Relaxed structures from a DFT study of an O vacancy near the interface of HfO2/SiO2 on Si(001)

They can include metastable forms and reference structures, such as a clean host or a free molecule. Learned potentials proposed many of the starting structures, and made any amorphous part.

A periodic cell (H4Hf33O129Si122), relaxed in r2SCAN:
288
Lattice="10.8885 0 0 0 10.8885 0 1.0762 -0.3654 37.9438" pbc="T T T"
O 2.867 2.723 0.132
O 8.327 8.104 0.184
Si 4.047 3.847 0.28
Si 9.475 9.256 0.253
Si 1.61 1.72 0.407
Si 2.015 7.033 0.37
Si 4.113 9.372 0.394
Si 7.215 6.958 0.483
Si 7.526 1.784 0.552
Si 9.196 3.566 0.585
Si 0.254 8.136 1.529
Si 2.843 0.039 1.594
Si 5.69 2.77 1.635
Si 8.499 0.01 1.701
Si 3.043 5.453 1.713
Si 5.644 8.185 1.722
Si 0.115 2.755 1.835
Si 8.325 5.373 1.779
Si 4.284 1.368 2.956
Si 9.796 6.785 2.98
Si 1.543 9.523 2.979
Si 7.044 9.565 3.026
Si 1.571 4.149 3.054
Si 6.94 4.094 3.139
Si 4.356 6.798 3.113
Si 9.797 1.288 3.177
Si 8.413 8.159 4.348
Si 5.64 0.019 4.363
Si 2.939 2.729 4.355
Si 8.36 2.699 4.42
Si 0.225 5.483 4.422
Si 2.923 8.184 4.367
Si 5.659 5.459 4.514
Si 0.27 10.83 4.472
Si 4.294 9.538 5.743
Si 1.617 1.366 5.767
Si 6.99 1.358 5.759
Si 4.261 4.074 5.778
Si 9.742 4.086 5.754
Si 1.577 6.842 5.761
Si 7.068 6.83 5.784
Si 9.745 9.493 5.771
Si 2.959 0.012 7.139
Si 8.372 -0.007 7.087
Si 0.222 2.723 7.107
Si 5.644 2.723 7.115
Si 8.401 5.445 7.142
Si 2.92 5.468 7.109
Si 0.213 8.156 7.14
Si 5.669 8.185 7.114
Si 4.321 1.374 8.502
Si 9.722 1.359 8.451
Si 1.569 4.114 8.462
Si 7.003 4.08 8.474
Si 4.3 6.806 8.469
Si 9.751 6.807 8.514
Si 1.576 9.524 8.478
Si 7.036 9.544 8.475
Si 5.7 0.015 9.842
Si 11.061 -0.022 9.804
Si 8.35 2.705 9.826
Si 2.961 2.786 9.807
Si 5.653 5.444 9.839
Si 2.956 8.175 9.836
Si 11.108 5.442 9.855
Si 8.37 8.177 9.851
Si 1.567 1.385 11.042
Si 4.317 4.106 11.249
Si 9.687 4.091 11.161
Si 1.59 6.814 11.198
Si 6.99 6.82 11.198
Si 4.364 9.525 11.177
Si 9.707 9.537 11.239
Si 7.025 1.355 11.258
Si 2.982 0.094 12.361
Si 11.062 2.664 12.395
Si 8.349 5.473 12.541
Si 11.11 8.173 12.548
Si 5.676 2.726 12.628
Si 2.968 5.51 12.593
Si 5.677 8.166 12.627
Si 8.325 -0.041 12.666
Si 1.522 4.039 13.69
Si 1.68 9.613 13.689
Si 4.276 1.317 13.91
Si 9.776 1.341 13.879
Si 9.73 6.828 13.913
Si 7.017 4.128 13.977
Si 4.252 6.897 14.061
Si 6.998 9.485 14.134
Si 2.608 2.509 15.047
Si 10.936 5.194 15.048
Si 0.542 0.187 15.083
Si 8.722 2.988 15.143
Si 3.277 8.785 15.183
Si 5.093 10.406 15.216
Si 5.861 5.727 15.314
Si 8.225 7.851 15.442
O 1.557 1.37 15.591
O 9.84 4.094 15.644
O 7.05 6.761 15.736
H 0.831 5.828 16.131
O 3.044 3.343 16.374
O 11.11 10.193 16.432
O 8.134 2.229 16.462
H 5.361 -0.055 16.62
O 2.473 8.692 16.641
O 5.216 5.288 16.742
O 8.865 8.103 16.941
Si 1.209 9.358 17.432
Si 2.56 3.419 17.916
Si 7.898 2.672 17.997
O 1.06 4.062 18.019
O 9.983 5.912 17.973
O 6.446 3.394 18.058
O 11.216 8.204 18.127
Si 5.339 4.57 18.177
Si 9.765 7.501 18.158
O 2.52 1.932 18.511
O 9.23 3.485 18.453
O 3.818 4.181 18.633
Si 10.49 4.51 18.625
O 1.766 10.324 18.588
O 7.726 1.364 18.899
O 5.961 5.521 19.332
Si 1.852 0.805 19.427
O 9.06 7.763 19.618
O 11.252 1.348 19.868
O 6.658 10.174 20.087
O 10.732 4.707 20.202
Si 7.527 0.632 20.311
O 9.043 0.299 20.842
O 2.705 0.572 20.759
Si 6.413 5.199 20.859
O 7.874 4.571 21.121
Si 10.385 1.096 21.197
Si 9.301 8.012 21.204
Hf 6.111 8.804 21.353
O 6.903 1.509 21.509
O 5.319 4.168 21.518
O 10.441 9.033 21.538
O 6.384 6.675 21.552
O 3.406 5.898 21.725
Hf 9.764 4.533 21.858
O 4.215 8.495 22.015
O 7.976 8.54 22.047
O 10.026 2.46 22.088
O 9.442 6.617 22.081
O 1.652 7.818 22.145
O 2.927 3.195 22.287
Si 3.941 4.456 22.28
O 11.276 0.396 22.372
Si 3.114 7.33 22.426
Hf 2.742 1.005 22.662
O 4.641 0.485 22.933
O 11.342 4.879 23.179
Hf 0.666 9.245 23.165
Hf 6.572 0.866 23.338
Hf 7.636 6.747 23.341
O 2.489 10.023 23.515
O 6.44 5.183 23.804
O 1.489 1.991 23.909
O 3.871 4.701 23.928
O 8.852 4.879 23.924
Hf 4.563 9.493 23.988
Hf 10.387 1.668 24.143
O 3.407 7.305 24.076
O 5.988 7.768 24.115
O 8.313 1.933 24.196
Hf 1.896 3.938 24.251
O 5.823 2.326 24.556
O 11.453 7.83 24.651
O 10.566 10.648 24.731
Hf 10.445 5.994 24.804
O 8.813 7.438 24.833
Hf 7.362 3.693 24.887
Hf 5.074 6.119 25.024
O 6.207 10.466 25.009
O 3.617 0.765 25.294
O 10.937 3.294 25.364
O 1.44 5.593 25.517
O 3.762 8.958 25.944
O 2.684 3.193 26.036
O 5.557 4.259 26.012
Hf 2.2 7.463 25.958
Hf 4.497 2.422 26.141
O 6.763 6.299 26.358
O 3.789 6.218 26.568
O 8.58 9.689 26.599
O 9.811 5.968 26.683
O 7.878 3.608 26.829
Hf 8.345 7.534 26.825
Hf 10.487 10.452 26.779
O 1.39 0.845 26.905
O 9.893 1.492 26.925
O 1.252 9.174 26.852
Hf 6.72 10.429 26.911
Hf 3.015 10.57 26.866
Hf 0.909 2.777 27.197
O 4.855 0.731 27.429
O 6.471 8.629 27.635
Hf 6.486 4.845 27.851
O 7.326 1.029 28.128
O 1.913 6.994 28.078
O 9.948 7.907 28.13
O 4.969 3.279 28.167
O 10.334 3.897 28.249
Hf 8.842 2.471 28.321
O 2.223 3.85 28.391
Hf 3.25 5.581 28.486
O 8.01 6.079 28.58
Hf 9.94 5.838 28.832
O 5.196 6.223 28.899
O 2.732 9.751 28.873
O 10.578 10.368 28.872
Hf 11.687 8.546 28.995
Hf 5.674 1.704 29.256
O 0.933 1.896 29.388
O 7.262 3.399 29.39
Hf 5.756 8.156 29.465
O 5.455 10.388 29.704
O 3.757 1.459 29.897
O 9.25 1.867 30.243
Hf 2.398 2.951 30.234
O 11.115 6.925 30.158
O 2.988 5.106 30.405
O 7.384 8.104 30.421
Hf 3.601 10.319 30.51
Hf 10.889 0.509 30.585
O 9.54 4.661 30.775
O 4.361 8.391 30.885
O 0.889 9.376 30.901
O 5.848 2.49 31.251
Hf 7.928 3.233 31.379
O 1.97 0.852 31.607
O 1.074 3.7 31.65
Si 10.589 4.494 31.986
Si 7.726 8.379 31.977
O 3.504 3.353 32.106
O 7.072 4.924 32.066
O 9.187 7.824 32.242
Hf 11.18 7.857 32.155
O 9.895 0.124 32.294
O 2.395 7.204 32.295
O 7.489 9.942 32.289
Si 4.844 2.581 32.537
Hf 2.527 5.176 32.469
O 7.805 1.704 32.621
O 11.242 5.801 32.657
O 3.229 9.822 32.69
O 6.506 7.586 32.805
Si 8.414 0.247 32.919
O 4.284 1.098 32.917
Si 2.767 0.462 32.993
O 4.732 5.933 32.958
Hf 4.059 7.938 32.993
O 9.78 3.563 33.075
Si 6.382 5.919 33.104
O 5.457 3.31 33.86
O 11.209 8.717 33.943
O 1.941 0.755 34.315
O 2.453 5.18 34.432
O 8.245 0.053 34.538
O 7.204 5.8 34.508
Si 9.994 3.414 34.735
O 3.42 7.6 34.841
O 11.518 2.858 35.072
O 9.266 7.446 35.242
O 3.494 2.526 35.332
O 8.794 2.489 35.26
O 9.652 4.891 35.287
Si 1.967 1.933 35.441
Si 5.118 2.789 35.385
Si 10.761 8.124 35.366
O 6.2 1.56 35.536
Si 8.499 6.037 35.474
Si 2.442 6.43 35.454
Si 7.811 1.226 35.561
O 11.825 6.963 35.735
O 5.444 3.804 36.62
O 10.812 9.212 36.602
O 1.874 1.242 36.904
O 2.866 5.861 36.916
O 7.871 5.976 36.971
O 8.165 0.755 37.056
H 5.834 9.574 37.123
H 10.761 3.625 37.202
O 4.105 7.87 37.868

A periodic cell (H4Hf33O129Si122, charge +1, net moment 1 μB), relaxed in r2SCAN:
288
Lattice="10.8885 0 0 0 10.8885 0 1.0762 -0.3654 37.9438" pbc="T T T"
O 2.85 2.723 0.081
Si 4.03 3.848 0.246
O 8.314 8.095 0.156
Si 9.457 9.251 0.262
Si 1.601 1.718 0.4
Si 2.003 7.037 0.374
Si 4.098 9.373 0.384
Si 7.199 6.953 0.476
Si 7.513 1.788 0.573
Si 9.183 3.569 0.582
Si 0.243 8.141 1.532
Si 2.836 0.043 1.589
Si 5.671 2.784 1.627
Si 8.491 0.011 1.708
Si 3.041 5.454 1.7
Si 5.634 8.19 1.711
Si 0.11 2.763 1.824
Si 8.316 5.379 1.776
Si 4.273 1.38 2.951
Si 1.565 4.157 3.047
Si 9.785 6.792 2.982
Si 1.534 9.533 2.979
Si 7.032 9.568 3.025
Si 6.928 4.105 3.135
Si 4.35 6.804 3.106
Si 9.794 1.297 3.173
Si 8.407 8.17 4.349
Si 5.634 0.033 4.359
Si 2.934 2.742 4.353
Si 8.355 2.711 4.414
Si 0.223 5.494 4.419
Si 2.92 8.194 4.361
Si 5.655 5.474 4.513
Si 0.267 10.844 4.474
Si 4.289 9.552 5.739
Si 1.614 1.382 5.769
Si 6.986 1.372 5.756
Si 4.256 4.09 5.777
Si 9.738 4.1 5.751
Si 7.064 6.845 5.786
Si 1.574 6.856 5.758
Si 9.739 9.508 5.77
Si 2.96 0.031 7.138
Si 8.37 0.012 7.088
Si 0.221 2.743 7.108
Si 5.644 2.743 7.113
Si 2.919 5.487 7.109
Si 8.402 5.463 7.141
Si 0.213 8.174 7.138
Si 5.669 8.206 7.114
Si 4.322 1.396 8.501
Si 9.722 1.38 8.451
Si 1.568 4.135 8.465
Si 7.003 4.1 8.473
Si 4.3 6.828 8.469
Si 9.751 6.827 8.514
Si 1.577 9.546 8.476
Si 7.035 9.566 8.478
Si 5.704 0.044 9.846
Si 11.066 0.003 9.804
Si 8.354 2.729 9.826
Si 2.965 2.809 9.809
Si 5.657 5.469 9.838
Si 2.96 8.202 9.835
Si 11.11 5.468 9.86
Si 8.376 8.203 9.853
Si 1.571 1.409 11.046
Si 4.323 4.133 11.249
Si 9.689 4.115 11.165
Si 1.595 6.846 11.198
Si 6.995 6.846 11.198
Si 4.365 9.558 11.179
Si 9.714 9.565 11.242
Si 7.033 1.384 11.262
Si 2.984 0.122 12.373
Si 11.068 2.691 12.399
Si 8.353 5.5 12.546
Si 5.686 2.76 12.631
Si 2.977 5.544 12.588
Si 5.688 8.203 12.62
Si 11.122 8.208 12.553
Si 8.339 -0.008 12.671
Si 1.531 4.074 13.684
Si 1.682 9.648 13.712
Si 4.288 1.351 13.912
Si 9.789 1.372 13.894
Si 9.743 6.856 13.909
Si 7.021 4.163 13.991
Si 4.26 6.941 14.049
Si 7.012 9.518 14.134
Si 2.626 2.556 15.041
Si 10.948 5.225 15.049
Si 0.563 0.233 15.115
Si 8.736 3.026 15.148
Si 3.293 8.821 15.191
Si 5.108 10.441 15.218
Si 5.868 5.789 15.307
Si 8.248 7.884 15.436
O 1.577 1.425 15.606
O 9.851 4.132 15.662
O 7.072 6.8 15.751
H 0.84 5.851 16.14
O 3.059 3.41 16.364
O 8.161 2.27 16.479
O 11.162 10.267 16.494
H 5.376 -0.024 16.623
O 5.184 5.407 16.741
O 2.507 8.729 16.666
O 8.908 8.131 16.938
Si 1.261 9.408 17.468
Si 2.605 3.453 17.911
Si 7.907 2.756 17.993
O 6.499 3.554 18.012
O 10.028 5.957 18.024
O 1.095 4.066 18.075
Si 5.343 4.673 18.157
Si 9.802 7.553 18.163
O 11.249 8.265 18.169
O 2.654 1.952 18.485
O 9.265 3.512 18.486
O 3.842 4.242 18.634
Si 10.524 4.541 18.649
O 1.852 10.341 18.648
O 7.618 1.481 18.914
O 5.933 5.617 19.345
Si 2.029 0.838 19.444
O 9.07 7.845 19.618
O 0.58 1.446 19.936
O 6.754 10.159 19.999
O 10.738 4.74 20.24
Si 7.62 0.629 20.259
O 9.198 0.308 20.579
O 2.937 0.603 20.759
Si 6.394 5.251 20.855
Si 10.462 1.116 21.139
O 7.847 4.602 21.111
Si 9.277 8.062 21.206
Hf 6.075 8.853 21.272
O 5.309 4.205 21.508
O 6.38 6.745 21.537
O 7.099 1.407 21.581
O 10.421 9.038 21.644
Hf 9.724 4.549 21.85
O 3.375 5.875 21.87
O 4.205 8.425 22.036
O 7.927 8.609 22.026
O 10.022 2.445 22.052
O 9.377 6.653 22.055
O 11.357 0.38 22.322
O 2.916 3.199 22.299
Si 3.96 4.432 22.328
O 1.613 7.751 22.286
Si 3.103 7.326 22.517
Hf 2.66 1.052 22.662
O 5.836 10.221 22.674
O 11.288 4.935 23.194
Hf 0.684 9.261 23.225
Hf 7.633 6.834 23.348
Hf 6.992 0.92 23.475
O 2.565 10.01 23.461
O 6.411 5.281 23.762
O 1.41 2.018 23.855
O 8.834 5.033 23.926
O 3.9 4.607 24.003
O 4.076 0.966 24.122
Hf 10.332 1.568 24.084
Hf 4.552 9.496 24.101
O 6.071 2.564 24.21
Hf 1.812 3.961 24.243
O 3.439 7.376 24.189
O 5.972 7.849 24.233
O 8.457 2.186 24.46
Hf 10.464 6.079 24.813
O 8.846 7.544 24.825
O 11.485 7.914 24.796
O 10.689 10.606 24.79
Hf 7.431 3.89 24.963
Hf 5.08 6.108 25.041
O 6.226 10.612 25.132
O 10.96 3.289 25.379
Hf 4.491 2.402 25.53
O 1.475 5.64 25.528
O 2.693 3.104 25.925
O 5.522 4.151 26.056
Hf 2.223 7.481 26.08
O 3.8 9.261 26.081
O 6.881 6.134 26.249
O 9.773 5.904 26.65
O 3.876 6.322 26.63
O 8.545 9.763 26.696
Hf 8.352 7.559 26.806
Hf 10.51 10.357 26.818
O 1.646 0.805 26.917
O 7.854 3.584 26.927
O 10.01 1.409 26.999
Hf 6.606 10.39 27.041
O 4.716 1.108 27.094
Hf 0.929 2.704 27.147
O 1.355 9.166 27.051
O 6.555 8.445 27.517
Hf 3.104 10.522 27.455
Hf 6.519 4.885 27.891
O 9.977 7.878 28.038
O 1.945 6.934 28.141
O 7.187 1.058 28.181
O 10.326 3.824 28.245
Hf 8.851 2.407 28.316
O 2.177 3.785 28.352
O 4.826 3.723 28.478
Hf 3.314 5.457 28.505
O 8 6.127 28.599
Hf 9.922 5.757 28.796
O 5.061 10.113 28.877
O 10.544 10.314 28.888
O 5.202 6.262 28.954
Hf 5.572 2.034 29.073
Hf 11.61 8.452 29.085
O 2.492 9.725 29.242
O 0.903 1.814 29.394
O 7.261 3.423 29.378
Hf 5.777 8.122 29.365
O 3.766 1.38 29.754
O 9.196 1.806 30.239
Hf 2.34 2.896 30.199
O 11.027 6.812 30.153
O 7.403 8.261 30.349
O 2.91 5.061 30.391
Hf 10.835 0.435 30.614
Hf 3.691 10.347 30.619
O 9.517 4.581 30.758
O 4.592 8.575 30.964
O 11.484 9.283 30.985
O 5.809 2.407 31.158
Hf 7.909 3.167 31.383
O 1.961 0.755 31.557
O 1.05 3.606 31.638
Si 7.682 8.363 31.941
O 3.486 3.275 32.045
Si 10.566 4.407 31.969
O 7.03 4.848 32.049
O 2.407 7.146 32.221
O 9.104 7.726 32.247
Hf 11.084 7.758 32.218
O 9.849 0.17 32.345
O 7.456 9.912 32.327
Si 4.824 2.494 32.469
Hf 2.514 5.112 32.47
O 7.704 1.662 32.637
O 4.249 0.971 32.744
O 11.238 5.702 32.651
O 6.465 7.522 32.719
O 3.134 9.741 32.685
O 4.707 5.87 32.946
Si 8.364 0.23 32.962
Si 2.7 0.387 32.984
Hf 4.041 7.87 32.995
O 9.735 3.493 33.054
Si 6.364 5.869 33.078
O 5.421 3.196 33.803
O 11.161 8.684 33.949
O 1.901 0.731 34.294
O 2.437 5.16 34.425
O 7.176 5.783 34.483
O 8.206 0.023 34.571
Si 9.951 3.377 34.728
O 3.393 7.571 34.824
O 11.483 2.828 35.046
O 9.616 4.866 35.243
O 9.238 7.421 35.236
O 3.461 2.483 35.269
O 8.746 2.464 35.254
Si 1.931 1.91 35.434
Si 5.085 2.746 35.362
Si 10.727 8.101 35.388
O 6.158 1.517 35.539
Si 8.468 6.012 35.467
Si 2.417 6.403 35.462
Si 7.772 1.2 35.592
O 11.797 6.931 35.717
O 5.41 3.791 36.566
O 10.802 9.198 36.601
O 1.856 1.225 36.891
O 2.848 5.853 36.919
O 7.85 5.952 36.962
O 8.136 0.748 37.081
H 5.814 9.573 37.108
H 10.725 3.619 37.185
O 4.089 7.872 37.847

A periodic cell (H4Hf33O129Si122, charge -1, net moment 1 μB), relaxed in r2SCAN:
288
Lattice="10.8885 0 0 0 10.8885 0 1.0762 -0.3654 37.9438" pbc="T T T"
O 2.861 2.731 0.113
O 8.323 8.107 0.167
Si 4.038 3.855 0.298
Si 9.466 9.264 0.273
Si 1.607 1.728 0.423
Si 2.009 7.045 0.393
Si 4.107 9.377 0.416
Si 7.21 6.968 0.502
Si 7.518 1.793 0.579
Si 9.185 3.569 0.608
Si 0.246 8.146 1.546
Si 2.835 0.047 1.609
Si 8.491 0.015 1.718
Si 5.679 2.779 1.651
Si 3.035 5.46 1.729
Si 5.64 8.191 1.74
Si 0.111 2.76 1.849
Si 8.315 5.382 1.794
Si 4.274 1.378 2.973
Si 9.787 6.793 2.997
Si 1.534 9.534 2.995
Si 7.037 9.571 3.047
Si 1.563 4.156 3.072
Si 4.348 6.807 3.131
Si 9.791 1.294 3.193
Si 6.927 4.106 3.155
Si 5.632 0.029 4.373
Si 2.931 2.738 4.367
Si 8.351 2.708 4.42
Si 0.216 5.492 4.433
Si 2.914 8.194 4.372
Si 8.408 8.165 4.36
Si 5.649 5.47 4.526
Si 0.264 10.837 4.484
Si 1.61 1.374 5.779
Si 6.984 1.369 5.766
Si 4.252 4.082 5.79
Si 9.729 4.092 5.76
Si 7.061 6.839 5.795
Si 1.571 6.852 5.768
Si 4.283 9.546 5.75
Si 9.739 9.5 5.782
Si 2.952 0.02 7.14
Si 8.364 0.003 7.084
Si 0.212 2.732 7.105
Si 5.638 2.73 7.114
Si 2.912 5.478 7.107
Si 8.394 5.452 7.142
Si 0.208 8.163 7.142
Si 5.66 8.195 7.112
Si 9.713 1.37 8.449
Si 4.314 1.383 8.502
Si 1.559 4.124 8.459
Si 6.995 4.088 8.473
Si 4.29 6.817 8.467
Si 9.742 6.815 8.513
Si 1.57 9.532 8.479
Si 7.028 9.554 8.47
Si 5.693 0.022 9.833
Si 11.052 -0.011 9.791
Si 8.343 2.715 9.815
Si 2.952 2.797 9.793
Si 5.643 5.454 9.827
Si 11.099 5.451 9.845
Si 2.95 8.184 9.827
Si 8.362 8.188 9.837
Si 1.559 1.395 11.029
Si 7.019 1.364 11.246
Si 4.309 4.114 11.236
Si 9.679 4.1 11.151
Si 1.583 6.823 11.188
Si 6.983 6.829 11.184
Si 4.359 9.531 11.169
Si 9.698 9.549 11.226
Si 2.975 0.103 12.338
Si 11.054 2.672 12.374
Si 8.341 5.483 12.518
Si 11.101 8.185 12.529
Si 8.319 -0.031 12.649
Si 5.667 2.737 12.607
Si 2.961 5.518 12.576
Si 5.671 8.171 12.607
Si 1.512 4.047 13.672
Si 1.672 9.626 13.669
Si 4.265 1.329 13.888
Si 9.769 1.353 13.863
Si 9.72 6.839 13.893
Si 7.011 4.14 13.956
Si 4.244 6.907 14.044
Si 6.991 9.493 14.113
Si 2.599 2.518 15.023
Si 10.923 5.203 15.022
Si 0.538 0.201 15.06
Si 8.716 3.003 15.121
Si 3.271 8.796 15.156
Si 5.082 10.415 15.187
Si 5.858 5.739 15.29
Si 8.215 7.861 15.418
O 1.551 1.382 15.586
O 9.83 4.108 15.643
O 7.044 6.77 15.735
H 0.814 5.837 16.111
O 3.042 3.346 16.361
O 11.104 10.212 16.42
O 8.126 2.252 16.453
H 5.35 -0.049 16.593
O 2.468 8.701 16.626
O 5.222 5.29 16.729
O 8.855 8.115 16.929
Si 1.206 9.372 17.406
Si 2.559 3.432 17.896
Si 7.899 2.687 17.985
O 1.061 4.079 18.017
O 9.976 5.93 17.98
O 6.448 3.407 18.079
Si 9.759 7.523 18.14
O 11.209 8.227 18.121
Si 5.337 4.583 18.162
O 2.513 1.951 18.513
O 9.231 3.497 18.456
O 3.816 4.191 18.622
Si 10.489 4.525 18.611
O 1.764 10.333 18.575
O 7.735 1.378 18.896
O 5.948 5.539 19.326
Si 1.844 0.813 19.408
O 9.059 7.787 19.612
O 11.242 1.349 19.861
O 6.649 10.194 20.09
O 10.73 4.718 20.196
Si 7.523 0.652 20.304
O 2.693 0.583 20.749
Si 6.404 5.218 20.848
O 9.031 0.311 20.854
O 7.867 4.595 21.124
Si 10.378 1.108 21.19
Si 9.299 8.028 21.195
Hf 6.108 8.822 21.352
O 6.895 1.528 21.505
O 5.315 4.187 21.519
O 6.373 6.691 21.549
O 10.434 9.049 21.546
O 3.402 5.918 21.727
Hf 9.762 4.55 21.845
O 4.211 8.516 22.02
O 7.972 8.552 22.042
O 10.023 2.475 22.082
O 9.441 6.634 22.078
O 1.648 7.836 22.15
O 2.922 3.214 22.284
Si 3.937 4.475 22.278
O 11.27 0.414 22.372
Si 3.111 7.349 22.429
Hf 2.736 1.023 22.645
O 4.634 0.509 22.934
O 11.336 4.891 23.179
Hf 0.662 9.264 23.166
Hf 6.567 0.883 23.332
Hf 7.632 6.758 23.332
O 2.485 10.045 23.512
O 6.436 5.198 23.808
O 1.491 2.006 23.904
O 3.867 4.719 23.927
O 8.848 4.895 23.925
Hf 4.558 9.516 23.99
Hf 10.386 1.684 24.132
O 3.402 7.323 24.079
O 5.984 7.783 24.113
O 8.312 1.949 24.195
Hf 1.893 3.952 24.251
O 5.822 2.34 24.561
O 10.564 -0.22 24.734
O 11.448 7.848 24.654
Hf 10.439 6.012 24.8
O 8.804 7.452 24.83
Hf 7.361 3.709 24.889
Hf 5.071 6.136 25.025
O 6.205 10.485 25.011
O 3.621 0.773 25.305
O 10.935 3.3 25.364
O 1.434 5.608 25.515
O 3.758 8.971 25.948
O 2.682 3.205 26.035
O 5.555 4.275 26.014
Hf 2.196 7.478 25.961
Hf 4.496 2.435 26.145
O 6.755 6.32 26.364
O 3.783 6.231 26.569
O 8.581 9.705 26.6
O 9.807 5.987 26.681
O 7.876 3.626 26.831
Hf 8.343 7.549 26.824
Hf 10.487 10.47 26.784
O 1.392 0.858 26.909
O 9.894 1.507 26.942
O 1.25 9.189 26.857
Hf 6.722 10.45 26.912
Hf 3.016 10.582 26.876
Hf 0.907 2.79 27.2
O 4.856 0.744 27.436
O 6.467 8.653 27.64
Hf 6.483 4.861 27.853
O 7.325 1.049 28.131
O 1.91 7.01 28.081
O 9.945 7.923 28.133
O 4.969 3.294 28.168
O 10.334 3.917 28.249
Hf 8.84 2.491 28.331
O 2.223 3.863 28.391
Hf 3.247 5.596 28.491
O 8.007 6.097 28.58
Hf 9.937 5.856 28.837
O 5.193 6.241 28.901
O 2.731 9.766 28.884
O 10.577 10.382 28.876
Hf 11.683 8.56 29.004
Hf 5.673 1.721 29.264
O 0.929 1.913 29.39
O 7.259 3.419 29.395
Hf 5.751 8.174 29.47
O 5.456 10.411 29.717
O 3.753 1.478 29.896
O 9.249 1.884 30.247
Hf 2.393 2.969 30.239
O 11.113 6.938 30.159
O 2.982 5.12 30.407
O 7.377 8.119 30.426
Hf 3.602 10.339 30.521
Hf 10.887 0.524 30.593
O 9.537 4.679 30.776
O 4.357 8.41 30.887
O 0.877 9.39 30.908
O 5.841 2.512 31.255
Hf 7.923 3.252 31.391
O 1.965 0.866 31.608
O 1.068 3.714 31.653
Si 10.583 4.508 31.992
Si 7.721 8.391 31.984
O 3.498 3.368 32.108
O 7.066 4.941 32.071
O 9.182 7.832 32.238
Hf 11.176 7.873 32.171
O 9.889 0.142 32.298
O 2.391 7.218 32.298
O 7.489 9.954 32.295
Si 4.839 2.598 32.545
Hf 2.522 5.19 32.482
O 7.796 1.714 32.615
O 11.239 5.815 32.66
O 3.221 9.836 32.692
O 6.5 7.601 32.809
Si 8.409 0.262 32.93
O 4.278 1.108 32.905
Si 2.76 0.477 32.999
O 4.727 5.949 32.961
Hf 4.053 7.952 33.007
O 9.77 3.578 33.076
Si 6.377 5.933 33.115
O 5.45 3.323 33.867
O 11.193 8.736 33.95
O 1.933 0.77 34.316
O 2.453 5.198 34.437
O 8.238 0.07 34.545
O 7.196 5.814 34.515
Si 9.986 3.428 34.746
O 3.412 7.614 34.843
O 11.513 2.871 35.067
O 9.255 7.46 35.237
O 3.486 2.538 35.32
O 8.783 2.502 35.253
O 9.643 4.907 35.284
Si 5.111 2.803 35.4
Si 10.748 8.141 35.38
O 6.192 1.57 35.532
Si 1.96 1.944 35.453
Si 8.49 6.051 35.49
Si 2.434 6.444 35.47
Si 7.803 1.239 35.579
O 11.813 6.972 35.719
O 5.438 3.817 36.628
O 10.809 9.222 36.612
O 1.871 1.252 36.908
O 2.853 5.879 36.927
O 7.863 5.987 36.98
O 8.159 0.773 37.067
H 5.827 9.579 37.142
H 10.733 3.62 37.213
O 4.102 7.876 37.871
